Relaxed structures from a DFT study of Nb on Mo's site in free-standing monolayer 2H-MoSe2

They can include metastable forms and reference structures, such as a clean host or a free molecule. Learned potentials proposed many of the starting structures, and made any amorphous part.

A slab (Mo35NbSe72, charge +2, net moment 3 μB), relaxed in r2SCAN+rVV10:
108
Lattice="19.822 0 0 -9.911 17.1663 0 0 0 19" pbc="T T F"
Se 3.304 1.906 7.845
Se 6.612 1.908 7.84
Se 9.91 1.907 7.836
Se 13.208 1.909 7.841
Se 16.515 1.907 7.847
Se -0.002 1.964 7.838
Se -1.663 4.799 7.834
Se 1.659 4.797 7.834
Se 4.959 4.77 7.84
Se 8.259 4.767 7.839
Se 11.559 4.768 7.839
Se 14.859 4.771 7.84
Se -3.309 7.636 7.838
Se -0.001 7.639 7.84
Se 3.305 7.636 7.837
Se 6.607 7.627 7.835
Se 9.91 7.626 7.839
Se 13.211 7.627 7.836
Se -4.952 10.483 7.838
Se -1.651 10.49 7.836
Se 1.648 10.49 7.836
Se 4.949 10.483 7.838
Se 8.257 10.483 7.841
Se 11.562 10.483 7.841
Se -6.587 13.327 7.835
Se -3.295 13.344 7.84
Se -0.001 13.348 7.837
Se 3.294 13.345 7.841
Se 6.585 13.328 7.836
Se 9.91 13.348 7.844
Se -8.21 16.182 7.839
Se -4.925 16.203 7.835
Se -1.644 16.209 7.838
Se 1.642 16.21 7.839
Se 4.923 16.203 7.835
Se 8.208 16.184 7.84
Nb 0.001 -0.002 9.501
Mo 6.62 -0.001 9.5
Mo 9.909 0.002 9.5
Mo 13.201 0 9.5
Mo -1.666 2.91 9.5
Mo 1.664 2.906 9.499
Mo 4.954 2.859 9.499
Mo 8.262 2.859 9.499
Mo 11.557 2.86 9.5
Mo 14.864 2.86 9.5
Mo -0.002 5.731 9.499
Mo 3.308 5.731 9.499
Mo 6.609 5.725 9.499
Mo 9.909 5.721 9.499
Mo 13.21 5.725 9.5
Mo 16.51 5.732 9.499
Mo -1.655 8.588 9.499
Mo 1.653 8.589 9.499
Mo 4.957 8.58 9.499
Mo 8.254 8.576 9.5
Mo 11.564 8.577 9.5
Mo 14.861 8.581 9.499
Mo -3.3 11.437 9.499
Mo -0.001 11.443 9.5
Mo 3.297 11.437 9.5
Mo 6.6 11.431 9.5
Mo 9.91 11.444 9.5
Mo 13.219 11.431 9.5
Mo -8.228 14.268 9.5
Mo -4.947 14.298 9.5
Mo -1.646 14.301 9.5
Mo 1.645 14.302 9.5
Mo 4.946 14.299 9.501
Mo 8.227 14.269 9.501
Mo -6.56 17.153 9.5
Mo 6.557 17.152 9.501
Se 3.304 1.907 11.154
Se 6.611 1.908 11.159
Se 9.909 1.908 11.163
Se 13.207 1.909 11.16
Se 16.516 1.907 11.154
Se -0.002 1.966 11.162
Se -1.662 4.799 11.165
Se 1.659 4.797 11.164
Se 4.959 4.77 11.158
Se 8.259 4.768 11.159
Se 11.559 4.768 11.16
Se 14.859 4.771 11.159
Se -3.309 7.636 11.161
Se -0.001 7.639 11.159
Se 3.305 7.635 11.161
Se 6.607 7.627 11.163
Se 9.909 7.626 11.16
Se 13.212 7.627 11.163
Se -4.951 10.482 11.162
Se -1.651 10.49 11.163
Se 1.648 10.49 11.163
Se 4.949 10.482 11.161
Se 8.257 10.482 11.159
Se 11.562 10.483 11.159
Se -6.586 13.327 11.165
Se -3.295 13.344 11.159
Se -0.001 13.347 11.163
Se 3.293 13.344 11.16
Se 6.585 13.327 11.165
Se 9.91 13.348 11.157
Se -8.208 16.182 11.162
Se -4.925 16.203 11.165
Se -1.644 16.209 11.162
Se 1.642 16.21 11.162
Se 4.922 16.203 11.166
Se 8.208 16.183 11.163

A slab (Mo35NbSe72, charge +2, net moment 1 μB), relaxed in r2SCAN+rVV10:
108
Lattice="19.822 0 0 -9.911 17.1663 0 0 0 19" pbc="T T F"
Se 3.306 1.912 7.841
Se 6.612 1.91 7.838
Se 9.909 1.909 7.837
Se 13.211 1.912 7.838
Se -0.004 1.952 7.828
Se -1.657 4.798 7.826
Se 1.658 4.785 7.837
Se 4.957 4.772 7.841
Se 8.26 4.772 7.839
Se 11.562 4.77 7.841
Se 14.862 4.772 7.839
Se -3.305 7.635 7.84
Se 0 7.636 7.841
Se 3.305 7.638 7.836
Se 6.608 7.631 7.838
Se 9.91 7.63 7.839
Se 13.213 7.632 7.837
Se -4.952 10.489 7.838
Se -1.651 10.494 7.837
Se 1.651 10.493 7.838
Se 4.95 10.488 7.836
Se 8.258 10.49 7.841
Se 11.565 10.487 7.838
Se -6.598 13.342 7.84
Se -3.298 13.35 7.837
Se 6.598 13.34 7.838
Se 9.91 13.349 7.84
Se -0.002 13.351 7.837
Se 3.299 13.35 7.84
Se -8.218 16.19 7.811
Se -4.942 16.212 7.84
Se -1.648 16.213 7.838
Se 1.647 16.213 7.84
Se 4.929 16.205 7.827
Se 8.22 16.196 7.828
Se 16.522 1.907 7.852
Mo 3.322 0.003 9.5
Mo 6.616 0.002 9.5
Mo 9.91 0.004 9.5
Mo 13.211 0.004 9.5
Mo -1.657 2.92 9.5
Mo 1.665 2.885 9.5
Mo 4.96 2.861 9.5
Mo 8.261 2.864 9.5
Mo 11.558 2.86 9.5
Mo 14.863 2.864 9.5
Mo -3.307 5.726 9.5
Mo -0.003 5.727 9.5
Mo 3.306 5.736 9.5
Mo 6.609 5.726 9.5
Mo 9.91 5.724 9.5
Mo 13.215 5.729 9.5
Mo -4.957 8.584 9.5
Mo -1.652 8.592 9.5
Mo 1.654 8.588 9.5
Mo 4.955 8.585 9.5
Mo 8.258 8.582 9.5
Mo 11.562 8.582 9.5
Mo -6.603 11.438 9.5
Mo -3.301 11.444 9.5
Mo 0 11.446 9.5
Mo 3.302 11.443 9.5
Mo 6.598 11.437 9.5
Mo 9.915 11.443 9.5
Mo -8.251 14.29 9.5
Mo -4.946 14.301 9.5
Mo -1.649 14.305 9.5
Mo 1.645 14.303 9.5
Mo 4.951 14.308 9.5
Mo 8.247 14.286 9.5
Mo 6.556 17.143 9.5
Nb -9.886 17.154 9.5
Se 16.522 1.907 11.147
Se 3.306 1.912 11.159
Se 6.612 1.91 11.161
Se 9.909 1.909 11.163
Se 13.211 1.912 11.161
Se -0.004 1.952 11.172
Se -1.657 4.798 11.173
Se 1.658 4.785 11.163
Se 4.957 4.772 11.158
Se 8.26 4.772 11.161
Se 11.562 4.77 11.159
Se 14.862 4.772 11.161
Se -3.305 7.635 11.159
Se 0 7.637 11.159
Se 3.305 7.638 11.163
Se 6.608 7.631 11.162
Se 9.91 7.63 11.161
Se 13.213 7.632 11.163
Se -4.952 10.489 11.162
Se -1.651 10.495 11.163
Se 1.651 10.493 11.162
Se 4.95 10.488 11.163
Se 8.258 10.49 11.158
Se 11.565 10.487 11.161
Se -6.598 13.342 11.16
Se -3.298 13.35 11.163
Se 6.598 13.34 11.162
Se 9.91 13.349 11.159
Se -0.002 13.351 11.163
Se 3.299 13.35 11.159
Se -8.217 16.19 11.189
Se -4.942 16.212 11.16
Se -1.648 16.213 11.162
Se 1.647 16.213 11.159
Se 4.929 16.205 11.173
Se 8.219 16.196 11.172

A slab (Mo35NbSe72, charge +2, net moment 1 μB), relaxed in r2SCAN+rVV10:
108
Lattice="19.822 0 0 -9.911 17.1663 0 0 0 19" pbc="T T F"
Se -0.004 1.95 7.83
Se 3.309 1.91 7.84
Se 6.613 1.908 7.839
Se 9.909 1.908 7.838
Se 13.212 1.91 7.839
Se -1.656 4.797 7.827
Se 1.659 4.782 7.838
Se 4.957 4.771 7.84
Se 8.261 4.77 7.838
Se 11.563 4.768 7.841
Se 14.863 4.77 7.839
Se -3.305 7.634 7.841
Se 0 7.636 7.839
Se 3.305 7.636 7.836
Se 6.608 7.629 7.839
Se 9.91 7.628 7.839
Se 13.214 7.631 7.837
Se -4.952 10.488 7.838
Se -1.65 10.493 7.837
Se 1.651 10.491 7.838
Se 4.95 10.487 7.836
Se 8.258 10.488 7.841
Se 11.565 10.485 7.839
Se -6.598 13.34 7.84
Se -3.298 13.348 7.837
Se -0.002 13.35 7.837
Se 3.299 13.348 7.84
Se 6.598 13.338 7.838
Se 9.911 13.347 7.841
Se -8.215 16.186 7.807
Se -4.942 16.211 7.841
Se -1.647 16.211 7.837
Se 1.647 16.211 7.841
Se 4.928 16.202 7.827
Se 8.221 16.194 7.832
Se 16.522 1.904 7.851
Mo 3.318 0.003 9.5
Mo 6.618 0 9.5
Mo 9.91 0.001 9.5
Mo 13.21 0.002 9.5
Mo -1.658 2.919 9.5
Mo 1.665 2.88 9.5
Mo 4.961 2.861 9.5
Mo 8.261 2.864 9.5
Mo 11.559 2.858 9.5
Mo 14.866 2.862 9.5
Mo -0.002 5.728 9.5
Mo 3.307 5.735 9.5
Mo 6.609 5.722 9.5
Mo 9.911 5.722 9.5
Mo 13.215 5.727 9.5
Mo 16.515 5.724 9.5
Mo -4.957 8.583 9.5
Mo -1.652 8.59 9.5
Mo 1.654 8.585 9.5
Mo 4.955 8.584 9.5
Mo 8.259 8.581 9.5
Mo 11.563 8.579 9.5
Mo -6.603 11.435 9.5
Mo -3.301 11.442 9.5
Mo 0 11.444 9.5
Mo 3.302 11.442 9.5
Mo 6.598 11.435 9.5
Mo 9.915 11.44 9.5
Mo -8.251 14.289 9.5
Mo -4.944 14.298 9.5
Mo -1.65 14.304 9.5
Mo 1.646 14.301 9.5
Mo 4.951 14.305 9.5
Mo 8.247 14.283 9.5
Nb -9.874 17.147 9.5
Mo 6.554 17.142 9.5
Se 16.523 1.905 11.149
Se -0.004 1.95 11.169
Se 3.309 1.91 11.16
Se 6.613 1.908 11.161
Se 9.909 1.908 11.162
Se 13.212 1.91 11.161
Se -1.656 4.797 11.173
Se 1.659 4.782 11.161
Se 4.957 4.771 11.159
Se 8.261 4.77 11.161
Se 11.563 4.768 11.159
Se 14.863 4.77 11.161
Se -3.305 7.634 11.159
Se 0 7.636 11.16
Se 3.305 7.636 11.164
Se 6.608 7.629 11.161
Se 9.91 7.628 11.161
Se 13.214 7.631 11.163
Se -4.952 10.487 11.162
Se -1.65 10.493 11.163
Se 1.651 10.491 11.161
Se 4.95 10.486 11.164
Se 8.258 10.488 11.159
Se 11.565 10.485 11.161
Se -6.598 13.34 11.16
Se -3.297 13.348 11.163
Se -0.002 13.349 11.163
Se 3.299 13.348 11.16
Se 6.598 13.338 11.163
Se 9.911 13.347 11.159
Se -8.215 16.187 11.193
Se -4.942 16.211 11.158
Se -1.647 16.211 11.163
Se 1.647 16.211 11.159
Se 4.928 16.202 11.173
Se 8.221 16.194 11.168

A slab (Mo35NbSe72, net moment 1 μB), relaxed in r2SCAN+rVV10:
108
Lattice="19.822 0 0 -9.911 17.1663 0 0 0 19" pbc="T T F"
Se -0.001 1.947 7.829
Se 3.308 1.909 7.844
Se 6.612 1.906 7.842
Se 9.91 1.906 7.842
Se 13.214 1.908 7.842
Se -1.654 4.792 7.831
Se 1.659 4.78 7.842
Se 4.956 4.769 7.845
Se 8.26 4.769 7.842
Se 11.564 4.768 7.844
Se 14.866 4.768 7.843
Se -3.303 7.633 7.843
Se 0.001 7.634 7.843
Se 3.305 7.635 7.839
Se 6.608 7.629 7.843
Se 9.911 7.628 7.842
Se 13.215 7.631 7.842
Se -4.951 10.488 7.841
Se -1.65 10.492 7.841
Se 1.652 10.49 7.842
Se 4.951 10.486 7.839
Se 8.259 10.489 7.845
Se 11.566 10.487 7.842
Se -6.601 13.344 7.846
Se -3.298 13.348 7.84
Se -0.001 13.349 7.841
Se 3.3 13.348 7.843
Se 6.601 13.34 7.843
Se 9.911 13.347 7.843
Se -8.219 16.189 7.809
Se -4.945 16.21 7.845
Se -1.648 16.21 7.841
Se 1.649 16.21 7.843
Se 4.934 16.203 7.831
Se 8.224 16.194 7.829
Se 16.525 1.904 7.855
Mo 3.315 0.002 9.5
Mo 6.617 -0.001 9.5
Mo 9.912 -0.001 9.5
Mo 13.212 -0.001 9.5
Mo -1.653 2.911 9.5
Mo 1.666 2.878 9.5
Mo 4.962 2.858 9.5
Mo 8.261 2.862 9.5
Mo 11.561 2.858 9.5
Mo 14.865 2.861 9.5
Mo -3.304 5.725 9.5
Mo -0.002 5.727 9.5
Mo 3.306 5.736 9.5
Mo 6.609 5.722 9.5
Mo 9.912 5.722 9.5
Mo 13.216 5.725 9.5
Mo -4.954 8.583 9.5
Mo -1.65 8.589 9.5
Mo 1.654 8.585 9.5
Mo 4.955 8.583 9.5
Mo 8.26 8.582 9.5
Mo 11.562 8.581 9.5
Mo -6.601 11.436 9.5
Mo -3.3 11.443 9.5
Mo 0.001 11.443 9.5
Mo 3.303 11.442 9.5
Mo 6.597 11.435 9.5
Mo 9.916 11.44 9.5
Mo -4.943 14.298 9.5
Mo -1.649 14.303 9.5
Mo 1.647 14.301 9.5
Mo 4.949 14.304 9.5
Mo 8.253 14.285 9.5
Mo 11.566 14.294 9.5
Mo 6.564 17.142 9.5
Nb -9.882 17.151 9.5
Se 16.525 1.904 11.145
Se -0.001 1.947 11.171
Se 3.307 1.909 11.156
Se 6.612 1.906 11.159
Se 9.91 1.906 11.158
Se 13.214 1.908 11.158
Se -1.654 4.792 11.169
Se 1.659 4.78 11.158
Se 4.956 4.769 11.155
Se 8.26 4.769 11.158
Se 11.564 4.768 11.156
Se 14.866 4.768 11.158
Se -3.303 7.633 11.157
Se 0.001 7.634 11.157
Se 3.305 7.635 11.161
Se 6.608 7.629 11.157
Se 9.911 7.628 11.158
Se 13.215 7.631 11.158
Se -4.951 10.488 11.159
Se -1.65 10.492 11.159
Se 1.652 10.49 11.158
Se 4.951 10.486 11.161
Se 8.259 10.489 11.156
Se 11.566 10.487 11.159
Se -6.601 13.344 11.155
Se -3.298 13.348 11.16
Se -0.001 13.349 11.16
Se 3.3 13.348 11.158
Se 6.601 13.34 11.157
Se 9.911 13.347 11.157
Se -8.219 16.19 11.191
Se -4.945 16.21 11.155
Se -1.648 16.21 11.159
Se 1.649 16.21 11.157
Se 4.934 16.203 11.169
Se 8.225 16.194 11.17

A slab (Mo35NbSe72, charge +1, net moment 2 μB), relaxed in r2SCAN+rVV10:
108
Lattice="19.822 0 0 -9.911 17.1663 0 0 0 19" pbc="T T F"
Se 3.308 1.908 7.846
Se 6.611 1.908 7.845
Se 9.911 1.907 7.843
Se 13.212 1.908 7.844
Se 0 1.95 7.825
Se -1.655 4.789 7.835
Se 1.658 4.783 7.841
Se 4.959 4.772 7.844
Se 8.261 4.768 7.844
Se 11.562 4.769 7.846
Se 14.865 4.77 7.844
Se -3.304 7.634 7.845
Se 0.002 7.636 7.844
Se 3.305 7.635 7.842
Se 6.607 7.629 7.844
Se 9.912 7.628 7.845
Se 13.215 7.629 7.843
Se -4.95 10.488 7.844
Se -1.65 10.491 7.842
Se 1.65 10.492 7.843
Se 4.952 10.487 7.842
Se 8.258 10.486 7.844
Se 11.564 10.487 7.845
Se -6.595 13.339 7.84
Se -3.299 13.349 7.844
Se 0 13.35 7.843
Se 3.299 13.347 7.844
Se 6.596 13.338 7.839
Se 9.913 13.35 7.847
Se -8.219 16.189 7.813
Se -4.94 16.21 7.842
Se -1.646 16.21 7.842
Se 1.647 16.211 7.845
Se 4.935 16.206 7.835
Se 8.222 16.191 7.828
Se 16.52 1.907 7.85
Mo 9.91 0.001 9.504
Mo 13.209 -0.001 9.503
Mo -1.658 2.901 9.501
Mo 1.663 2.882 9.501
Mo 4.96 2.864 9.502
Mo 8.262 2.861 9.504
Mo 11.562 2.859 9.504
Mo 14.864 2.862 9.502
Mo -3.304 5.726 9.503
Mo 0 5.729 9.502
Mo 3.307 5.732 9.503
Mo 6.61 5.723 9.504
Mo 9.91 5.722 9.504
Mo 13.215 5.725 9.504
Mo -1.651 8.588 9.504
Mo 1.654 8.587 9.503
Mo 4.955 8.583 9.503
Mo 8.259 8.581 9.503
Mo 11.566 8.58 9.504
Mo 14.865 8.583 9.504
Mo -6.602 11.437 9.503
Mo -3.299 11.442 9.504
Mo -0.001 11.444 9.504
Mo 3.301 11.441 9.503
Mo 6.602 11.437 9.502
Mo 9.911 11.441 9.502
Mo -8.241 14.286 9.501
Mo -4.949 14.302 9.503
Mo -1.648 14.303 9.504
Mo 1.649 14.303 9.503
Mo 4.95 14.303 9.502
Mo 8.24 14.282 9.501
Nb -9.889 17.16 9.499
Mo -6.588 17.163 9.501
Mo -3.292 17.164 9.503
Mo 6.569 17.151 9.501
Se 0 1.948 11.175
Se 3.307 1.907 11.156
Se 6.61 1.908 11.161
Se 9.911 1.907 11.164
Se 13.213 1.907 11.162
Se 16.521 1.906 11.152
Se -1.654 4.788 11.169
Se 1.658 4.782 11.163
Se 4.958 4.771 11.161
Se 8.26 4.768 11.164
Se 11.562 4.768 11.162
Se 14.866 4.769 11.162
Se -3.304 7.633 11.162
Se 0.002 7.635 11.162
Se 3.305 7.634 11.165
Se 6.607 7.629 11.163
Se 9.912 7.629 11.162
Se 13.215 7.629 11.165
Se -4.951 10.488 11.163
Se -1.65 10.491 11.165
Se 1.65 10.491 11.164
Se 4.953 10.488 11.164
Se 8.258 10.487 11.162
Se 11.563 10.488 11.161
Se -6.596 13.34 11.164
Se -3.3 13.35 11.163
Se 0 13.35 11.165
Se 3.3 13.348 11.162
Se 6.597 13.339 11.165
Se 9.913 13.351 11.156
Se -8.221 16.19 11.187
Se -4.942 16.211 11.162
Se -1.647 16.21 11.165
Se 1.648 16.211 11.162
Se 4.937 16.206 11.169
Se 8.224 16.192 11.172

A slab (Mo35NbSe72, charge +1), relaxed in r2SCAN+rVV10:
108
Lattice="19.822 0 0 -9.911 17.1663 0 0 0 19" pbc="T T F"
Se -0.004 1.948 7.827
Se 3.31 1.914 7.842
Se 6.616 1.905 7.841
Se 9.909 1.906 7.843
Se 13.214 1.911 7.843
Se -1.655 4.796 7.83
Se 1.661 4.78 7.843
Se 4.956 4.769 7.846
Se 8.261 4.771 7.843
Se 11.565 4.767 7.846
Se 14.863 4.767 7.843
Se -3.302 7.632 7.845
Se -0.001 7.634 7.844
Se 3.305 7.639 7.839
Se 6.61 7.628 7.844
Se 9.909 7.626 7.843
Se 13.215 7.632 7.843
Se -4.953 10.486 7.842
Se -1.65 10.495 7.842
Se 1.653 10.49 7.844
Se 4.949 10.485 7.839
Se 8.259 10.49 7.846
Se 11.569 10.484 7.842
Se -6.601 13.344 7.848
Se -3.295 13.346 7.839
Se -0.003 13.348 7.842
Se 3.299 13.35 7.844
Se 6.602 13.338 7.845
Se 9.909 13.342 7.842
Se -8.219 16.188 7.807
Se -4.946 16.21 7.849
Se -1.647 16.212 7.842
Se 1.651 16.209 7.845
Se 4.93 16.201 7.83
Se 8.222 16.196 7.829
Se 16.528 1.902 7.856
Mo 3.309 0.008 9.501
Mo 6.617 0 9.502
Mo 13.214 0.002 9.502
Mo -1.651 2.918 9.5
Mo 1.666 2.874 9.5
Mo 4.966 2.856 9.502
Mo 8.261 2.866 9.503
Mo 11.559 2.856 9.503
Mo 14.869 2.86 9.502
Mo -0.001 5.725 9.502
Mo 3.307 5.741 9.502
Mo 6.609 5.721 9.503
Mo 9.914 5.72 9.503
Mo 13.217 5.727 9.503
Mo 16.516 5.721 9.502
Mo -4.953 8.581 9.503
Mo -1.651 8.592 9.503
Mo 1.653 8.583 9.503
Mo 4.956 8.583 9.503
Mo 8.261 8.583 9.503
Mo 11.56 8.579 9.503
Mo -6.603 11.435 9.503
Mo -3.303 11.443 9.503
Mo 0.002 11.442 9.503
Mo 3.304 11.444 9.503
Mo 6.593 11.432 9.503
Mo 9.921 11.437 9.502
Mo -4.938 14.294 9.502
Mo -1.65 14.305 9.503
Mo 1.645 14.3 9.503
Mo 4.951 14.305 9.502
Mo 8.256 14.287 9.501
Mo 11.558 14.295 9.501
Nb -9.881 17.149 9.498
Mo 6.558 17.138 9.501
Mo 0.003 17.165 9.503
Se 16.529 1.902 11.146
Se -0.004 1.945 11.172
Se 3.309 1.914 11.16
Se 6.615 1.905 11.163
Se 9.909 1.906 11.163
Se 13.214 1.91 11.162
Se -1.654 4.795 11.173
Se 1.661 4.779 11.159
Se 4.956 4.769 11.158
Se 8.261 4.771 11.163
Se 11.565 4.767 11.16
Se 14.864 4.767 11.162
Se -3.301 7.631 11.16
Se -0.001 7.633 11.16
Se 3.305 7.638 11.166
Se 6.61 7.628 11.161
Se 9.909 7.626 11.163
Se 13.215 7.632 11.163
Se -4.953 10.486 11.163
Se -1.65 10.494 11.164
Se 1.653 10.489 11.162
Se 4.949 10.485 11.166
Se 8.259 10.49 11.159
Se 11.569 10.484 11.164
Se -6.602 13.345 11.156
Se -3.296 13.347 11.166
Se -0.003 13.348 11.164
Se 6.602 13.339 11.159
Se 9.909 13.343 11.161
Se 3.3 13.35 11.161
Se -8.22 16.19 11.193
Se -4.947 16.211 11.155
Se -1.647 16.212 11.163
Se 1.651 16.21 11.16
Se 4.931 16.201 11.174
Se 8.224 16.198 11.171

A slab (Mo35NbSe72, charge +1, net moment 2 μB), relaxed in HSE06:
108
Lattice="19.6876 0 0 -9.8438 17.05 0 0 0 19" pbc="T T F"
Se 0 1.941 7.844
Se 6.566 1.896 7.849
Se 9.844 1.896 7.846
Se 13.121 1.894 7.847
Se 4.926 4.741 7.849
Se 8.204 4.735 7.848
Se 14.764 4.739 7.847
Se -1.644 4.769 7.831
Se 1.647 4.751 7.846
Se 0.003 7.586 7.849
Se 3.283 7.582 7.846
Se 6.561 7.578 7.848
Se 9.845 7.577 7.848
Se 13.124 7.576 7.846
Se -4.916 10.417 7.847
Se -1.639 10.419 7.846
Se 1.638 10.421 7.847
Se 4.919 10.416 7.846
Se 8.201 10.414 7.849
Se 11.484 10.416 7.849
Se -6.553 13.247 7.848
Se 6.552 13.248 7.845
Se -3.279 13.259 7.849
Se 0.001 13.26 7.846
Se 3.276 13.254 7.849
Se -8.155 16.075 7.806
Se -4.905 16.102 7.848
Se -1.636 16.099 7.846
Se 4.892 16.09 7.831
Se 8.163 16.079 7.845
Se 3.288 1.892 7.851
Se 16.408 1.894 7.866
Se 11.482 4.737 7.851
Se -3.285 7.584 7.85
Se 9.849 13.257 7.851
Se 1.633 16.103 7.85
Mo 6.576 -0.001 9.5
Mo 9.839 0.004 9.5
Mo 4.925 2.845 9.5
Mo 8.207 2.841 9.5
Mo 11.484 2.839 9.5
Mo 14.756 2.847 9.5
Mo -1.646 2.912 9.5
Mo 1.66 2.866 9.5
Mo -3.281 5.687 9.5
Mo -0.004 5.69 9.5
Mo 3.284 5.692 9.5
Mo 6.567 5.685 9.5
Mo 9.84 5.685 9.5
Mo 13.127 5.686 9.5
Mo -1.64 8.529 9.5
Mo 1.645 8.53 9.5
Mo 4.92 8.526 9.5
Mo 8.203 8.521 9.5
Mo 11.488 8.521 9.5
Mo 14.76 8.527 9.5
Mo -6.556 11.356 9.5
Mo -3.276 11.364 9.5
Mo -0.003 11.368 9.5
Mo 3.279 11.36 9.5
Mo 6.557 11.36 9.5
Mo 9.842 11.363 9.5
Mo -8.189 14.193 9.5
Mo -4.919 14.207 9.5
Mo -1.636 14.205 9.5
Mo 1.638 14.206 9.5
Mo 4.915 14.209 9.5
Mo 8.191 14.177 9.5
Nb -9.79 17.021 9.5
Mo -6.544 17.046 9.5
Mo 3.278 17.048 9.5
Mo 6.499 17.019 9.5
Se 3.287 1.892 11.149
Se 16.408 1.894 11.135
Se 11.482 4.737 11.149
Se -3.285 7.584 11.15
Se 9.849 13.257 11.149
Se 1.633 16.103 11.15
Se 0 1.941 11.156
Se 6.566 1.896 11.151
Se 9.844 1.896 11.154
Se 13.121 1.894 11.153
Se 4.926 4.741 11.151
Se 8.204 4.735 11.153
Se 14.764 4.739 11.153
Se -1.644 4.769 11.169
Se 1.647 4.751 11.154
Se 0.003 7.585 11.151
Se 3.283 7.582 11.154
Se 6.561 7.578 11.152
Se 9.845 7.577 11.152
Se 13.124 7.576 11.155
Se -4.917 10.417 11.154
Se -1.639 10.419 11.154
Se 1.638 10.421 11.153
Se 4.919 10.416 11.154
Se 8.201 10.414 11.151
Se 11.484 10.416 11.151
Se -6.553 13.247 11.153
Se 6.552 13.248 11.155
Se -3.279 13.26 11.151
Se 0.001 13.26 11.154
Se 3.277 13.254 11.151
Se -8.154 16.075 11.194
Se -4.905 16.102 11.152
Se -1.636 16.099 11.154
Se 4.892 16.09 11.169
Se 8.163 16.079 11.155

A slab (Mo35NbSe72, charge +1), relaxed in HSE06:
108
Lattice="19.6876 0 0 -9.8438 17.05 0 0 0 19" pbc="T T F"
Se -0.003 1.938 7.843
Se 3.292 1.901 7.846
Se 6.572 1.895 7.845
Se 9.841 1.894 7.847
Se 13.123 1.897 7.847
Se 1.65 4.748 7.85
Se 8.205 4.739 7.847
Se 14.762 4.736 7.848
Se -1.644 4.771 7.827
Se 0.001 7.583 7.85
Se 3.284 7.586 7.843
Se 6.565 7.577 7.849
Se 9.842 7.574 7.847
Se 13.124 7.58 7.846
Se -4.92 10.417 7.847
Se -1.64 10.424 7.845
Se 1.642 10.419 7.848
Se 4.916 10.413 7.843
Se 11.489 10.411 7.845
Se 9.844 13.249 7.845
Se -3.275 13.257 7.843
Se -0.003 13.258 7.845
Se 3.277 13.258 7.849
Se -8.159 16.078 7.801
Se -1.637 16.102 7.847
Se 4.89 16.088 7.828
Se 8.163 16.084 7.843
Se 16.417 1.889 7.867
Se 4.924 4.738 7.852
Se 11.485 4.736 7.851
Se -3.281 7.581 7.851
Se 8.202 10.416 7.852
Se 6.557 13.247 7.85
Se -6.559 13.254 7.856
Se -4.914 16.103 7.855
Se 1.638 16.101 7.851
Mo 3.281 0.012 9.5
Mo 6.574 0.004 9.5
Mo 9.844 0.001 9.5
Mo 13.128 0.002 9.5
Mo 4.933 2.836 9.5
Mo 8.206 2.847 9.5
Mo 11.481 2.836 9.5
Mo 14.764 2.842 9.5
Mo -1.639 2.918 9.499
Mo 1.664 2.854 9.5
Mo -3.281 5.68 9.5
Mo -0.006 5.685 9.5
Mo 3.285 5.703 9.5
Mo 6.566 5.683 9.5
Mo 9.845 5.683 9.5
Mo 13.128 5.689 9.5
Mo -4.923 8.524 9.5
Mo -1.64 8.535 9.499
Mo 1.644 8.525 9.5
Mo 4.921 8.525 9.5
Mo 8.205 8.522 9.5
Mo 11.481 8.52 9.5
Mo -3.28 11.367 9.499
Mo 0 11.366 9.499
Mo 3.283 11.364 9.5
Mo 6.547 11.353 9.5
Mo 9.854 11.36 9.5
Mo 13.128 11.355 9.5
Mo -4.906 14.199 9.5
Mo -1.64 14.207 9.499
Mo 1.633 14.203 9.5
Mo 4.916 14.213 9.5
Mo 8.205 14.182 9.5
Mo 11.473 14.204 9.5
Nb -9.789 17.018 9.501
Mo 6.498 17.01 9.499
Se 16.417 1.889 11.132
Se 1.65 4.748 11.15
Se 4.925 4.738 11.148
Se 11.485 4.736 11.149
Se -3.281 7.581 11.149
Se 0 7.583 11.15
Se 8.202 10.416 11.148
Se 6.557 13.247 11.15
Se -6.559 13.254 11.144
Se -4.914 16.103 11.144
Se 1.637 16.101 11.149
Se -0.003 1.938 11.157
Se 3.292 1.901 11.154
Se 6.573 1.895 11.154
Se 9.841 1.894 11.153
Se 13.123 1.897 11.152
Se 8.205 4.739 11.153
Se 14.762 4.736 11.152
Se -1.644 4.771 11.172
Se 3.283 7.586 11.157
Se 6.565 7.577 11.151
Se 9.842 7.574 11.153
Se 13.124 7.58 11.153
Se -4.919 10.417 11.152
Se -1.64 10.424 11.153
Se 1.641 10.419 11.151
Se 4.915 10.413 11.157
Se 11.489 10.411 11.154
Se 9.844 13.249 11.155
Se -3.275 13.257 11.156
Se -0.003 13.258 11.153
Se 3.276 13.258 11.15
Se -8.159 16.078 11.199
Se -1.637 16.102 11.152
Se 4.89 16.088 11.172
Se 8.164 16.084 11.157
